Relaxed structures from a DFT study of these cases:
- the sublimation Nb2Cl10(s) → Nb2Cl10(g); molecular crystal, 3 formula units per primitive cell
- the sublimation 1/2 Nb2Cl10(s) → NbCl5(g); molecular crystal, 3 formula units per primitive cell
- gaseous Nb2Cl10 in the saturated vapor over solid Nb2Cl10; molecular crystal, 3 formula units per primitive cell
- gaseous NbCl5 in the saturated vapor over solid Nb2Cl10; molecular crystal, 3 formula units per primitive cell
- gaseous NbCl5, the monomer of Nb2Cl10; 3 formula units per primitive cell

They can include metastable forms, forms that only their symmetry keeps from distorting, and reference structures, such as a clean host or a free molecule. Many lattices were held, and may come from another functional.

The crystal (Nb2Cl10), relaxed in rev-vdW-DF2 with the lattice free:
{"group": "C2/m", "cell": {"a": 18.312, "b": 17.777, "c": 5.805, "beta": 90.48}, "sites": [["Cl", "4i", 0.0522, 0, 0.2291], ["Cl", "4i", 0.1146, 0.5, 0.7121], ["Cl", "4i", 0.2188, 0.5, 0.2601], ["Cl", "8j", 0.0563, 0.192, 0.2472], ["Cl", "8j", 0.0645, 0.4024, 0.2508], ["Cl", "8j", 0.1022, 0.0974, 0.77], ["Cl", "8j", 0.1106, 0.3082, 0.7318], ["Cl", "8j", 0.223, 0.3081, 0.2413], ["Cl", "8j", 0.2309, 0.0975, 0.2786], ["Nb", "4g", 0, 0.111, 0], ["Nb", "8j", 0.1668, 0.3889, 0.4864]]}

A free molecule (5 Cl and 1 Nb atoms), relaxed in rev-vdW-DF2:
6
pbc="F F F"
Cl 1.131 -1.306 -1.532
Cl 1.579 1.391 0.819
Cl -0.868 1.131 -1.817
Cl 0.072 -1.832 1.404
Cl -1.927 0.605 1.119
Nb 0.012 0.011 0.006
